Relaxed surfaces of NbSb2NaO6 (Pa-3)

Miller indices refer to the conventional cell with roughly a = 8.5 Å. A slab's termination, or an adsorbate's site, needn't be the most stable one. Unless it was free, the lattice is the bulk crystal's, which may come from another functional.

A (100) slab (8 Na, 8 Nb, 48 O and 16 Sb atoms), relaxed in r2SCAN with the first 40 atoms held:
80
Lattice="8.5802 0 0 0 8.5802 0 0 0 31.4987" pbc="T T F"
O 8.143 0.396 11.7
O 4.728 4.686 11.7
Sb 2.56 1.73 11.874
Sb 1.73 6.021 11.874
O 1.904 0.437 13.209
O 3.894 2.386 13.167
O 2.386 4.728 13.209
O 0.396 6.676 13.167
Nb 0 0 13.604
Na 4.29 0 13.604
Na 0 4.29 13.604
Nb 4.29 4.29 13.604
O 8.184 1.904 14.042
O 6.194 3.853 14
O 4.686 6.194 14.042
O 6.676 8.143 14
Sb 6.85 2.56 15.335
Sb 6.021 6.85 15.335
O 3.853 3.894 15.509
O 0.437 8.184 15.509
O 8.143 3.894 15.99
O 4.728 8.184 15.99
Sb 2.56 2.56 16.164
Sb 1.73 6.85 16.164
O 3.894 1.904 17.457
O 1.904 3.853 17.499
O 0.396 6.194 17.457
O 2.386 8.143 17.499
Na 0 0 17.894
Nb 4.29 0 17.894
Nb 0 4.29 17.894
Na 4.29 4.29 17.894
O 6.194 0.437 18.29
O 8.184 2.386 18.332
O 6.676 4.728 18.29
O 4.686 6.676 18.332
Sb 6.85 1.73 19.625
Sb 6.021 6.021 19.625
O 3.853 0.396 19.799
O 0.437 4.686 19.799
O 8.189 3.703 7.531
O 4.681 7.993 7.531
Sb 1.109 2.459 7.859
Sb 3.181 6.749 7.859
O 4.026 2.144 8.487
O 0.264 6.434 8.487
O 1.804 3.994 8.86
O 2.486 8.284 8.86
Nb 4.375 0.536 9.078
Nb 8.495 4.827 9.078
O 0.134 1.906 9.514
O 4.156 6.196 9.514
O 6.264 0.54 9.621
Na 3.958 3.969 9.578
O 6.606 4.83 9.621
Na 0.332 8.259 9.578
Sb 7.185 1.825 10.774
Sb 5.685 6.115 10.774
O 3.894 0.561 11.056
O 0.396 4.851 11.056
O 8.184 0.561 20.442
O 4.686 4.851 20.442
Sb 2.895 1.825 20.725
Sb 1.395 6.115 20.725
O 1.974 0.54 21.878
Na 8.248 3.969 21.921
O 2.316 4.83 21.878
Na 4.622 8.259 21.921
O 4.424 1.906 21.985
O 8.446 6.196 21.985
Nb 0.085 0.536 22.421
Nb 4.205 4.827 22.421
O 6.095 3.994 22.639
O 6.776 8.284 22.639
O 8.316 2.144 23.012
O 4.555 6.434 23.012
Sb 5.399 2.459 23.64
Sb 7.471 6.749 23.64
O 3.899 3.703 23.967
O 0.391 7.993 23.967

A (100) slab (8 Na, 8 Nb, 48 O and 16 Sb atoms), relaxed in r2SCAN:
80
Lattice="8.5802 0 0 0 8.5802 0 0 0 32.462" pbc="T T F"
Sb 3.189 1.565 7.8
Sb 1.101 5.855 7.8
O 4.852 0.791 8.083
O 8.018 5.081 8.083
Na 6.827 3.232 8.301
Na 6.043 7.522 8.301
O 3.827 3.447 8.358
O 0.463 7.737 8.358
O 2.065 1.125 9.448
O 2.225 5.415 9.448
Nb 0.395 0.24 9.873
O 8.009 1.917 9.947
Nb 3.895 4.53 9.873
O 4.862 6.207 9.947
O 5.784 3.726 10.265
O 7.086 8.016 10.265
Sb 6.723 2.478 11.398
Sb 6.147 6.768 11.398
O 3.374 3.73 11.487
O 0.916 8.02 11.487
O 8.002 3.77 12.205
O 4.868 8.06 12.205
Sb 2.319 2.363 12.481
Sb 1.971 6.654 12.481
O 3.893 1.857 13.549
O 0.397 6.147 13.549
O 1.848 3.805 13.729
O 2.442 8.095 13.729
Nb 8.472 4.237 14.025
Nb 4.399 8.527 14.025
Na 4.218 4.165 14.158
Na 0.073 8.455 14.158
O 6.265 0.381 14.493
O 8.208 2.336 14.537
O 6.605 4.671 14.493
O 4.662 6.627 14.537
Sb 6.917 1.659 15.857
Sb 5.953 5.949 15.857
O 3.956 0.375 15.966
O 0.334 4.665 15.966
O 8.246 0.375 16.496
O 4.625 4.665 16.496
Sb 2.627 1.659 16.605
Sb 1.663 5.949 16.605
O 3.918 2.336 17.925
O 0.372 6.627 17.925
O 1.975 0.381 17.969
O 2.315 4.671 17.969
Na 8.508 4.165 18.304
Na 4.363 8.455 18.304
Nb 4.182 4.237 18.437
Nb 0.109 8.527 18.437
O 6.138 3.805 18.733
O 6.732 8.095 18.733
O 8.183 1.857 18.913
O 4.687 6.147 18.913
Sb 6.61 2.363 19.981
Sb 6.261 6.654 19.981
O 3.712 3.77 20.257
O 0.578 8.06 20.257
O 7.664 3.73 20.975
O 5.206 8.02 20.975
Sb 2.433 2.478 21.064
Sb 1.857 6.768 21.064
O 1.494 3.726 22.197
O 2.796 8.016 22.197
O 3.718 1.917 22.515
O 0.572 6.207 22.515
Nb 4.685 0.24 22.589
Nb 8.185 4.53 22.589
O 6.355 1.125 23.014
O 6.515 5.415 23.014
O 8.117 3.447 24.104
O 4.753 7.737 24.104
Na 2.537 3.232 24.161
Na 1.753 7.522 24.161
O 0.562 0.791 24.379
O 3.728 5.081 24.379
Sb 7.479 1.565 24.662
Sb 5.391 5.855 24.662

A (210) slab (12 Na, 12 Nb, 72 O and 24 Sb atoms), relaxed in r2SCAN with the first 40 atoms held:
120
Lattice="8.5802 0 0 0 19.1859 0 0 0 25.7551" pbc="T T F"
Sb 6.85 3.434 11.247
Sb 6.021 13.027 11.247
O 0.437 8.067 11.308
O 3.853 17.66 11.308
O 4.728 7.636 11.523
O 8.143 17.229 11.523
O 3.894 1.243 11.61
Sb 2.56 2.692 11.618
O 0.396 10.836 11.61
Sb 1.73 12.285 11.618
O 6.194 5.206 11.807
O 6.676 14.799 11.807
Na 0 5.756 12.021
Nb 4.29 5.756 12.021
Nb 0 15.349 12.021
Na 4.29 15.349 12.021
O 2.386 6.305 12.235
O 1.904 15.898 12.235
O 8.184 0.676 12.432
Sb 6.021 8.819 12.424
O 4.686 10.269 12.432
Sb 6.85 18.412 12.424
O 3.853 3.876 12.519
O 0.437 13.469 12.519
O 8.143 3.445 12.734
O 4.728 13.038 12.734
Sb 1.73 8.077 12.795
Sb 2.56 17.67 12.795
O 1.904 2.077 13.371
O 2.386 11.67 13.371
Nb 0 1.919 13.94
Na 4.29 1.919 13.94
O 4.686 6.216 13.92
Na 0 11.512 13.94
Nb 4.29 11.512 13.94
O 8.184 15.809 13.92
O 0.396 7.214 13.959
O 3.894 16.807 13.959
O 6.676 1.76 14.508
O 6.194 11.353 14.508
Sb 6.633 1.216 7.65
Sb 6.237 10.809 7.65
Sb 1.504 0.734 7.688
O 7.453 3.03 7.727
O 7.917 5.712 7.662
Sb 2.786 10.327 7.688
O 5.417 12.623 7.727
O 4.954 15.305 7.662
O 1.588 2.664 7.914
O 5.022 6.73 7.882
O 2.703 12.257 7.914
O 7.848 16.323 7.882
O 2.075 5.17 8.119
O 2.215 14.763 8.119
Nb 0.305 4.202 8.269
Nb 3.985 13.795 8.269
O 8.306 0.534 8.579
Na 3.727 3.406 8.553
O 7.81 8.407 8.605
O 4.564 10.127 8.579
Na 0.563 12.999 8.553
O 5.061 18 8.605
O 5.178 1.571 8.906
Sb 3.254 6.595 8.853
Sb 6.754 6.754 8.92
O 7.693 11.164 8.906
Sb 1.036 16.188 8.853
Sb 6.117 16.347 8.92
O 2.537 0.337 9.306
O 1.753 9.93 9.306
O 8.402 4.27 10.06
O 3.99 5.261 10.062
Nb 8.474 9.559 10.115
O 4.469 13.863 10.06
O 0.3 14.854 10.062
Nb 4.397 19.152 10.115
Na 3.725 9.527 10.581
Na 0.565 19.12 10.581
O 6.673 9.511 10.719
O 6.197 19.104 10.719
O 0.513 0.547 15.106
Sb 6.216 5.684 15.06
O 3.777 10.14 15.106
Sb 6.654 15.277 15.06
O 4.635 0.098 15.288
Sb 1.49 4.886 15.331
O 8.235 9.691 15.288
Sb 2.8 14.479 15.331
O 0.334 3.301 15.37
O 3.956 12.894 15.37
O 6.647 7.479 15.507
O 6.224 17.072 15.507
Nb 0.032 7.879 16.114
Nb 4.258 17.472 16.114
Sb 6.027 1.062 16.237
O 1.929 8.206 16.197
Sb 6.843 10.655 16.237
O 2.361 17.799 16.197
O 4.773 2.656 16.259
O 8.097 12.249 16.259
O 0.166 5.851 16.388
O 4.124 15.444 16.388
O 5.204 5.515 16.812
O 7.666 15.108 16.812
Sb 1.483 0.28 16.876
Sb 2.808 9.873 16.876
O 2.285 4.296 17.113
O 2.005 13.889 17.113
Nb 4.164 4.029 17.399
Nb 0.126 13.621 17.399
Na 5.739 7.681 17.741
O 7.994 8.335 17.706
Na 7.131 17.274 17.741
O 4.876 17.928 17.706
Na 0.083 3.929 17.753
O 4.28 9.258 17.812
Na 4.207 13.522 17.753
O 0.01 18.851 17.812
O 4.554 3.692 19.043
O 8.316 13.285 19.043

A (201) slab (12 Na, 12 Nb, 72 O and 24 Sb atoms), relaxed in r2SCAN with the first 46 atoms held:
120
Lattice="8.5802 0 0 0 19.1859 0 0 0 26.2054" pbc="T T F"
Sb 1.73 2.322 11.023
O 8.184 16.856 11.121
O 1.904 9.379 11.247
O 8.184 7.694 11.336
Sb 1.73 12.656 11.394
O 0.437 14.143 11.404
O 2.386 0.568 11.638
Na 0 0 11.797
Nb 4.29 0 11.797
O 3.853 5.258 11.758
Nb 0 9.593 11.797
Na 4.29 9.593 11.797
O 4.728 13.928 11.835
O 6.194 18.618 11.955
O 8.143 5.043 12.189
Sb 6.85 6.53 12.2
O 6.676 9.807 12.346
O 0.396 11.492 12.257
O 0.396 2.33 12.472
Sb 6.85 16.864 12.571
Sb 2.56 6.159 12.941
O 4.686 1.508 13.04
O 2.386 13.216 13.166
O 4.686 11.531 13.255
Sb 2.56 16.493 13.312
O 3.853 17.98 13.323
O 1.904 4.405 13.557
Nb 0 3.837 13.715
Na 4.29 3.837 13.715
O 0.437 9.095 13.677
Na 0 13.43 13.715
Nb 4.29 13.43 13.715
O 8.143 17.765 13.754
O 6.676 3.269 13.874
O 4.728 8.88 14.108
Sb 6.021 10.367 14.118
O 3.894 15.329 14.176
O 6.194 13.644 14.265
O 3.894 6.167 14.391
Sb 6.021 1.516 14.489
Sb 1.73 9.996 14.86
O 8.184 5.345 14.958
O 1.904 17.053 15.084
Sb 1.73 1.145 15.231
O 0.437 2.632 15.242
O 8.184 15.368 15.174
O 0.662 1.987 6.996
O 3.481 11.421 7.089
Sb 1.414 6.575 7.389
Na 2.398 3.381 7.586
O 6.365 10.21 7.643
Na 1.369 12.06 7.689
O 7.307 19.016 7.711
O 0.738 4.882 7.809
Na 5.998 14.837 7.902
O 8.517 7.807 7.99
O 4.675 6.536 8.059
Nb 8.06 1.482 8.178
Nb 4.842 11.234 8.213
O 4.862 16.82 8.157
O 7.78 16.348 8.328
O 6.627 2.675 8.54
O 0.324 13.764 8.688
Sb 3.088 17.469 8.85
Sb 7.018 8.71 8.87
O 5.288 12.941 8.927
Sb 6.534 17.666 9.038
O 4.176 4.02 9.285
O 2.207 6.619 9.302
O 1.981 15.958 9.407
Sb 2.643 8.748 9.533
Nb 4.322 6.02 9.687
O 4.202 10.333 9.673
Nb 0.164 15.239 9.693
Na 8.5 5.623 9.799
O 0.391 1.373 9.867
O 8.136 9.979 9.926
O 6.723 14.887 10.146
Sb 5.57 2.98 10.202
O 4.662 1.229 10.269
O 6.186 5.964 10.423
O 4.05 7.808 10.55
O 3.88 17.702 10.619
Sb 6.186 13.168 10.762
Na 0.024 7.663 15.349
Na 4.276 17.363 15.469
Nb 4.082 7.643 15.598
O 2.332 8.181 15.557
O 3.972 12.965 15.636
Nb 0.049 17.273 15.616
O 4.781 2.528 15.681
Sb 6.546 14.486 15.987
O 0.316 19.173 16.027
O 1.154 12.39 16.115
O 0.458 9.874 16.302
O 6.716 17.413 16.477
Sb 2.844 4.697 16.735
O 7.047 12.704 16.744
O 5.186 8.737 16.782
Sb 7.866 5.116 16.908
O 2.37 1.639 17.003
O 3.924 6.352 17.041
O 7.434 7.048 17.115
Sb 2.654 13.216 17.059
O 4.466 19.134 17.119
Na 5.191 11.252 17.282
Nb 4.423 1.961 17.446
Nb 8.388 11.456 17.358
O 0.876 16.713 17.43
O 1.131 5.293 17.548
Na 8.3 1.593 17.579
O 4.093 16.52 17.621
Sb 5.591 17.835 18.032
O 7.112 10.081 18.078
O 6.032 1.792 18.223
O 3.765 3.641 18.151
O 3.425 12.024 18.225
Sb 6.377 8.292 18.278
Sb 2.342 15.943 18.381
O 0.558 12.068 18.786

A (302) slab (20 Na, 20 Nb, 120 O and 40 Sb atoms), relaxed in r2SCAN with the first 76 atoms held:
200
Lattice="8.5802 0 0 0 30.9363 0 0 0 26.3252" pbc="T T F"
O 6.676 1.334 11.072
O 4.728 5.486 11.075
O 6.194 16.802 11.072
O 8.143 20.955 11.075
O 0.396 3.017 11.192
Sb 1.73 13.108 11.21
O 3.894 18.485 11.192
Sb 2.56 28.577 11.21
O 2.386 11.292 11.603
O 1.904 26.76 11.603
Na 0 10.709 11.689
Nb 4.29 10.709 11.689
Nb 0 26.177 11.689
Na 4.29 26.177 11.689
O 6.194 10.125 11.776
O 6.676 25.593 11.776
O 4.686 2.932 12.187
Sb 6.85 8.309 12.169
O 8.184 18.4 12.187
Sb 6.021 23.777 12.169
O 0.437 0.463 12.304
O 2.386 4.615 12.307
O 3.853 15.931 12.304
O 1.904 20.083 12.307
O 0.396 12.937 12.649
O 3.894 28.405 12.649
O 4.728 0.196 12.704
O 8.143 15.664 12.704
Sb 6.021 1.67 12.899
Na 0 4.759 12.879
Nb 4.29 4.759 12.879
Sb 2.56 7.849 12.859
Sb 6.85 17.138 12.899
Nb 0 20.228 12.879
Na 4.29 20.228 12.879
Sb 1.73 23.317 12.859
O 3.853 9.323 13.054
O 4.686 12.05 13.11
O 0.437 24.791 13.054
O 8.184 27.519 13.11
O 6.194 4.904 13.451
O 8.143 9.056 13.455
O 6.676 20.372 13.451
O 4.728 24.524 13.455
Sb 1.73 1.21 13.589
O 3.894 6.587 13.572
Sb 2.56 16.678 13.589
O 0.396 22.055 13.572
O 1.904 14.862 13.983
O 2.386 30.33 13.983
Nb 0 14.278 14.069
Na 4.29 14.278 14.069
Na 0 29.746 14.069
Nb 4.29 29.746 14.069
O 6.676 13.695 14.156
O 6.194 29.163 14.156
Sb 6.021 11.879 14.549
Sb 6.85 27.347 14.549
O 8.184 6.502 14.567
O 4.686 21.97 14.567
O 3.853 4.032 14.683
O 1.904 8.185 14.687
O 0.437 19.501 14.683
O 2.386 23.653 14.687
O 0.396 1.038 15.029
O 3.894 16.506 15.029
O 8.143 3.765 15.084
O 4.728 19.233 15.084
Sb 1.73 11.419 15.239
Sb 2.56 26.887 15.239
Sb 6.85 5.239 15.279
Nb 0 8.329 15.259
Na 4.29 8.329 15.259
Sb 6.021 20.708 15.279
Na 0 23.797 15.259
Nb 4.29 23.797 15.259
O 1.146 13.04 7.164
O 3.145 28.508 7.164
Na 5.941 6.582 7.504
Na 6.929 22.05 7.504
Sb 6.144 2.463 7.661
Sb 6.726 17.931 7.661
O 7.704 11.011 7.843
O 5.166 26.479 7.843
O 7.833 8.206 7.868
O 4.975 8.671 7.874
O 5.038 23.674 7.868
O 7.895 24.139 7.874
O 0.41 5.596 7.97
O 3.88 21.064 7.97
Sb 2.926 0.526 8.161
Na 3.443 13.118 8.216
Sb 1.364 15.994 8.161
Na 0.847 28.586 8.216
Nb 8.423 12.708 8.332
Nb 4.447 28.177 8.332
O 5.752 4.234 8.4
O 7.118 19.702 8.4
O 4.53 1.671 8.509
Sb 3.207 9.293 8.543
O 6.647 13.546 8.529
O 8.34 17.14 8.509
Sb 1.083 24.761 8.543
O 6.223 29.014 8.529
O 7.666 1.981 8.82
Sb 6.741 9.489 8.804
O 5.204 17.449 8.82
Sb 6.13 24.957 8.804
O 2.064 7.758 8.871
O 2.226 23.226 8.871
Nb 0.257 6.946 9.053
Nb 4.034 22.414 9.053
O 0.608 14.61 9.281
O 3.682 30.078 9.281
O 6.835 6.516 9.572
O 6.035 21.984 9.572
O 1.861 1.278 9.666
O 4.426 14.832 9.737
O 2.43 16.746 9.666
O 8.444 30.3 9.737
O 0.486 12.11 10.019
O 3.804 27.578 10.019
Sb 6.384 4.781 10.24
O 4.702 12.077 10.237
Sb 6.487 20.249 10.24
O 8.169 27.545 10.237
Nb 8.563 1.259 10.408
O 3.904 9.355 10.368
Sb 5.883 13.674 10.35
Nb 4.307 16.727 10.408
O 0.386 24.823 10.368
Sb 6.987 29.142 10.35
Sb 1.783 4.28 10.456
Sb 2.507 19.748 10.456
Na 4.234 1.103 10.673
O 0.635 5.842 10.72
O 8.088 8.619 10.66
Na 0.056 16.571 10.673
O 3.656 21.31 10.72
O 4.782 24.087 10.66
O 4.725 0.185 15.438
O 8.145 15.653 15.438
O 0.508 12.939 15.541
O 3.782 28.407 15.541
Sb 2.272 4.769 15.598
Sb 2.018 20.238 15.598
O 0.296 10.199 15.901
O 4.792 12.813 15.863
O 3.994 25.668 15.901
O 8.079 28.281 15.863
O 6.763 8.399 16.029
O 6.108 23.867 16.029
Na 4.14 2.398 16.236
Na 0.15 17.866 16.236
O 1.876 3.031 16.346
O 2.414 18.499 16.346
Nb 8.513 2.458 16.653
O 4.693 10.221 16.653
Nb 4.357 17.927 16.653
O 8.177 25.689 16.653
O 6.424 1.745 17.074
O 0.73 7.631 17.101
Sb 2.317 15.314 17.081
O 6.446 17.213 17.074
O 3.56 23.099 17.101
Sb 1.973 30.782 17.081
O 3.512 5.162 17.177
O 2.27 11.386 17.18
Sb 7.304 15.459 17.199
O 0.778 20.63 17.177
O 2.02 26.855 17.18
Sb 5.566 30.927 17.199
Nb 4.058 12.192 17.516
Nb 0.232 27.66 17.516
Sb 6.069 9.321 17.629
Na 0.015 12.039 17.61
Sb 6.802 24.789 17.629
Na 4.275 27.507 17.61
O 0.73 1.131 17.846
O 8.101 3.754 17.792
O 3.56 16.599 17.846
O 4.769 19.222 17.792
O 3.787 0.474 17.983
O 4.882 7.743 17.954
O 0.503 15.942 17.983
O 7.988 23.211 17.954
O 3.211 13.805 18.109
O 1.079 29.273 18.109
Nb 3.975 6.233 18.604
Sb 1.389 8.532 18.607
Nb 0.315 21.701 18.604
Sb 2.901 24 18.607
O 5.205 11.772 18.793
O 7.665 27.241 18.793
Na 6.255 3.448 18.922
Na 6.615 18.917 18.922
O 2.397 7.053 19.381
O 1.893 22.522 19.381
O 4.969 5.238 19.652
O 7.901 20.706 19.652

A (302) slab (20 Na, 20 Nb, 120 O and 40 Sb atoms), relaxed in r2SCAN with the first 76 atoms held:
200
Lattice="8.5802 0 0 0 30.9363 0 0 0 26.3252" pbc="T T F"
O 6.676 1.334 11.072
O 4.728 5.486 11.075
O 6.194 16.802 11.072
O 8.143 20.955 11.075
O 0.396 3.017 11.192
Sb 1.73 13.108 11.21
O 3.894 18.485 11.192
Sb 2.56 28.577 11.21
O 2.386 11.292 11.603
O 1.904 26.76 11.603
Na 0 10.709 11.689
Nb 4.29 10.709 11.689
Nb 0 26.177 11.689
Na 4.29 26.177 11.689
O 6.194 10.125 11.776
O 6.676 25.593 11.776
O 4.686 2.932 12.187
Sb 6.85 8.309 12.169
O 8.184 18.4 12.187
Sb 6.021 23.777 12.169
O 0.437 0.463 12.304
O 2.386 4.615 12.307
O 3.853 15.931 12.304
O 1.904 20.083 12.307
O 0.396 12.937 12.649
O 3.894 28.405 12.649
O 4.728 0.196 12.704
O 8.143 15.664 12.704
Sb 6.021 1.67 12.899
Na 0 4.759 12.879
Nb 4.29 4.759 12.879
Sb 2.56 7.849 12.859
Sb 6.85 17.138 12.899
Nb 0 20.228 12.879
Na 4.29 20.228 12.879
Sb 1.73 23.317 12.859
O 3.853 9.323 13.054
O 4.686 12.05 13.11
O 0.437 24.791 13.054
O 8.184 27.519 13.11
O 6.194 4.904 13.451
O 8.143 9.056 13.455
O 6.676 20.372 13.451
O 4.728 24.524 13.455
Sb 1.73 1.21 13.589
O 3.894 6.587 13.572
Sb 2.56 16.678 13.589
O 0.396 22.055 13.572
O 1.904 14.862 13.983
O 2.386 30.33 13.983
Nb 0 14.278 14.069
Na 4.29 14.278 14.069
Na 0 29.746 14.069
Nb 4.29 29.746 14.069
O 6.676 13.695 14.156
O 6.194 29.163 14.156
Sb 6.021 11.879 14.549
Sb 6.85 27.347 14.549
O 8.184 6.502 14.567
O 4.686 21.97 14.567
O 3.853 4.032 14.683
O 1.904 8.185 14.687
O 0.437 19.501 14.683
O 2.386 23.653 14.687
O 0.396 1.038 15.029
O 3.894 16.506 15.029
O 8.143 3.765 15.084
O 4.728 19.233 15.084
Sb 1.73 11.419 15.239
Sb 2.56 26.887 15.239
Sb 6.85 5.239 15.279
Nb 0 8.329 15.259
Na 4.29 8.329 15.259
Sb 6.021 20.708 15.279
Na 0 23.797 15.259
Nb 4.29 23.797 15.259
O 1.135 13.012 7.158
O 3.156 28.48 7.158
Na 5.93 6.55 7.501
Na 6.94 22.019 7.501
Sb 6.146 2.45 7.664
Sb 6.724 17.918 7.664
O 0.432 5.568 7.924
O 7.841 8.179 7.855
O 4.98 8.631 7.894
O 7.714 10.979 7.89
O 3.858 21.036 7.924
O 5.029 23.647 7.855
O 7.89 24.099 7.894
O 5.156 26.447 7.89
Sb 2.923 0.52 8.161
Na 3.44 13.102 8.221
Sb 1.367 15.988 8.161
Na 0.85 28.57 8.221
Nb 8.422 12.698 8.339
Nb 4.449 28.166 8.339
O 5.747 4.219 8.405
O 7.123 19.688 8.405
O 4.531 1.656 8.511
Sb 3.215 9.271 8.544
O 6.645 13.533 8.521
O 8.339 17.124 8.511
Sb 1.075 24.739 8.544
O 6.225 29.001 8.521
O 7.669 1.974 8.821
Sb 6.762 9.444 8.826
O 5.202 17.442 8.821
Sb 6.108 24.912 8.826
O 2.071 7.734 8.862
O 2.219 23.202 8.862
Nb 0.271 6.906 9.017
Nb 4.019 22.374 9.017
O 0.612 14.595 9.271
O 3.678 30.063 9.271
O 6.854 6.491 9.556
O 6.016 21.959 9.556
O 1.864 1.269 9.671
O 4.428 14.827 9.737
O 2.426 16.737 9.671
O 8.442 30.295 9.737
O 0.487 12.108 10.026
O 3.803 27.576 10.026
Sb 6.381 4.768 10.244
O 4.702 12.071 10.232
Sb 6.489 20.236 10.244
O 8.168 27.539 10.232
Sb 5.884 13.667 10.346
Sb 6.986 29.135 10.346
Nb 8.562 1.253 10.415
O 3.901 9.348 10.372
Nb 4.308 16.721 10.415
O 0.389 24.816 10.372
Sb 1.796 4.263 10.458
Sb 2.495 19.731 10.458
O 8.058 8.642 10.622
O 4.812 24.11 10.622
Na 4.23 1.096 10.676
O 0.644 5.829 10.694
Na 0.061 16.564 10.676
O 3.646 21.297 10.694
O 4.727 0.19 15.434
O 8.143 15.658 15.434
O 0.503 12.939 15.535
O 3.787 28.407 15.535
Sb 2.278 4.766 15.613
Sb 2.012 20.234 15.613
O 0.295 10.199 15.894
O 4.8 12.824 15.86
O 3.995 25.667 15.894
O 8.071 28.293 15.86
O 6.754 8.405 16.012
O 6.116 23.873 16.012
Na 4.14 2.406 16.252
O 1.875 3.021 16.337
Na 0.15 17.874 16.252
O 2.415 18.489 16.337
O 4.7 10.243 16.625
O 8.17 25.711 16.625
Nb 8.508 2.458 16.655
Nb 4.362 17.926 16.655
O 6.429 1.749 17.072
O 0.71 7.612 17.088
Sb 2.319 15.317 17.083
O 6.441 17.217 17.072
O 3.58 23.08 17.088
Sb 1.972 30.785 17.083
O 3.535 5.113 17.186
O 2.27 11.409 17.172
Sb 7.302 15.461 17.196
O 0.755 20.581 17.186
O 2.02 26.878 17.172
Sb 5.568 30.929 17.196
Nb 4.059 12.198 17.51
Nb 0.231 27.666 17.51
Sb 6.05 9.32 17.615
Na 0.018 12.022 17.61
Sb 6.82 24.788 17.615
Na 4.272 27.49 17.61
O 0.729 1.135 17.847
O 8.111 3.761 17.79
O 3.561 16.603 17.847
O 4.759 19.229 17.79
O 4.84 7.75 17.913
O 8.03 23.218 17.913
O 3.791 0.476 17.981
O 0.499 15.944 17.981
O 3.223 13.817 18.109
O 1.067 29.285 18.109
Nb 3.978 6.225 18.593
Nb 0.313 21.693 18.593
Sb 1.297 8.437 18.674
Sb 2.993 23.905 18.674
O 5.193 11.763 18.793
O 7.677 27.231 18.793
Na 6.269 3.467 18.927
Na 6.601 18.935 18.927
O 2.379 6.974 19.382
O 1.911 22.442 19.382
O 5.002 5.267 19.646
O 7.868 20.735 19.646

A (100) slab (16 Na, 16 Nb, 96 O and 32 Sb atoms), relaxed in r2SCAN with the first 88 atoms held:
160
Lattice="8.5802 0 0 0 17.1604 0 0 0 32.462" pbc="T T F"
O 3.853 0.396 11.7
O 0.437 4.686 11.7
O 3.853 8.976 11.7
O 0.437 13.266 11.7
O 8.143 0.396 12.182
O 4.728 4.686 12.182
O 8.143 8.976 12.182
O 4.728 13.266 12.182
Sb 2.56 1.73 12.356
Sb 1.73 6.021 12.356
Sb 2.56 10.311 12.356
Sb 1.73 14.601 12.356
O 3.894 2.386 13.648
O 0.396 6.676 13.648
O 3.894 10.966 13.648
O 0.396 15.256 13.648
O 1.904 0.437 13.69
O 2.386 4.728 13.69
O 1.904 9.018 13.69
O 2.386 13.308 13.69
Nb 0 0 14.086
Na 4.29 0 14.086
Na 0 4.29 14.086
Nb 4.29 4.29 14.086
Nb 0 8.58 14.086
Na 4.29 8.58 14.086
Na 0 12.87 14.086
Nb 4.29 12.87 14.086
O 8.184 1.904 14.523
O 6.194 3.853 14.482
O 4.686 6.194 14.523
O 6.676 8.143 14.482
O 8.184 10.484 14.523
O 6.194 12.433 14.482
O 4.686 14.775 14.523
O 6.676 16.723 14.482
Sb 6.85 2.56 15.816
Sb 6.021 6.85 15.816
Sb 6.85 11.14 15.816
Sb 6.021 15.43 15.816
O 3.853 3.894 15.99
O 0.437 8.184 15.99
O 3.853 12.475 15.99
O 0.437 16.765 15.99
O 8.143 3.894 16.472
O 4.728 8.184 16.472
O 8.143 12.475 16.472
O 4.728 16.765 16.472
Sb 2.56 2.56 16.646
Sb 1.73 6.85 16.646
Sb 2.56 11.14 16.646
Sb 1.73 15.43 16.646
O 3.894 1.904 17.939
O 0.396 6.194 17.939
O 3.894 10.484 17.939
O 0.396 14.775 17.939
O 1.904 3.853 17.98
O 2.386 8.143 17.98
O 1.904 12.433 17.98
O 2.386 16.723 17.98
Na 0 0 18.376
Nb 4.29 0 18.376
Nb 0 4.29 18.376
Na 4.29 4.29 18.376
Na 0 8.58 18.376
Nb 4.29 8.58 18.376
Nb 0 12.87 18.376
Na 4.29 12.87 18.376
O 6.194 0.437 18.772
O 8.184 2.386 18.814
O 6.676 4.728 18.772
O 4.686 6.676 18.814
O 6.194 9.018 18.772
O 8.184 10.966 18.814
O 6.676 13.308 18.772
O 4.686 15.256 18.814
Sb 6.85 1.73 20.106
Sb 6.021 6.021 20.106
Sb 6.85 10.311 20.106
Sb 6.021 14.601 20.106
O 3.853 0.396 20.28
O 0.437 4.686 20.28
O 3.853 8.976 20.28
O 0.437 13.266 20.28
O 8.143 0.396 20.762
O 4.728 4.686 20.762
O 8.143 8.976 20.762
O 4.728 13.266 20.762
Sb 2.497 3.117 7.428
O 3.06 4.888 7.728
Sb 1.571 10.655 7.883
Sb 1.843 6.968 8.057
O 8.437 11.756 8.068
O 0.735 3.482 8.287
O 4.702 16.636 8.426
Sb 2.713 15.115 8.527
O 1.068 8.849 8.584
O 3.872 9.706 8.734
O 3.506 2.307 9.005
O 0.598 6.061 9.347
Na 4.459 11.888 9.273
O 0.963 14.421 9.276
Na 4.499 5.051 9.37
O 3.266 7.107 9.389
O 2.034 11.817 9.412
O 2.393 16.778 9.56
Nb 4.167 0.62 9.665
Nb 0.139 12.696 9.724
O 3.981 14.13 9.702
Nb 8.552 4.226 9.845
Na 7.994 8.274 9.918
O 6.73 13.15 9.95
Na 0.137 17.043 9.939
Nb 4.472 8.563 9.968
O 6.718 4.564 10.078
O 6.045 0.974 10.188
O 6.122 9.599 10.205
O 5.697 6.956 10.329
O 8.379 2.399 10.456
O 8.446 10.99 10.64
Sb 5.56 14.452 10.874
Sb 6.921 1.853 11.684
Sb 6.31 5.776 11.726
Sb 6.969 10.524 11.74
Sb 2.02 5.776 20.736
Sb 2.679 10.524 20.722
Sb 2.631 1.853 20.778
Sb 1.27 14.452 21.588
O 4.156 10.99 21.822
O 4.089 2.399 22.006
O 1.407 6.956 22.133
O 1.755 0.974 22.274
O 1.832 9.599 22.257
O 2.427 4.564 22.384
Na 3.704 8.274 22.544
Nb 0.182 8.563 22.494
O 2.44 13.15 22.512
Na 4.427 17.043 22.523
Nb 4.261 4.226 22.617
Nb 4.429 12.696 22.738
Nb 8.457 0.62 22.797
O 8.271 14.13 22.76
O 6.683 16.778 22.902
Na 0.208 5.051 23.092
O 4.888 6.061 23.115
O 7.556 7.107 23.073
O 6.324 11.817 23.05
Na 0.169 11.888 23.189
O 5.253 14.421 23.186
O 7.796 2.307 23.457
O 8.162 9.706 23.728
O 5.358 8.849 23.878
Sb 7.003 15.115 23.935
O 0.411 16.636 24.036
O 5.025 3.482 24.175
Sb 6.133 6.968 24.405
O 4.146 11.756 24.394
Sb 5.861 10.655 24.579
O 7.35 4.888 24.734
Sb 6.787 3.117 25.034
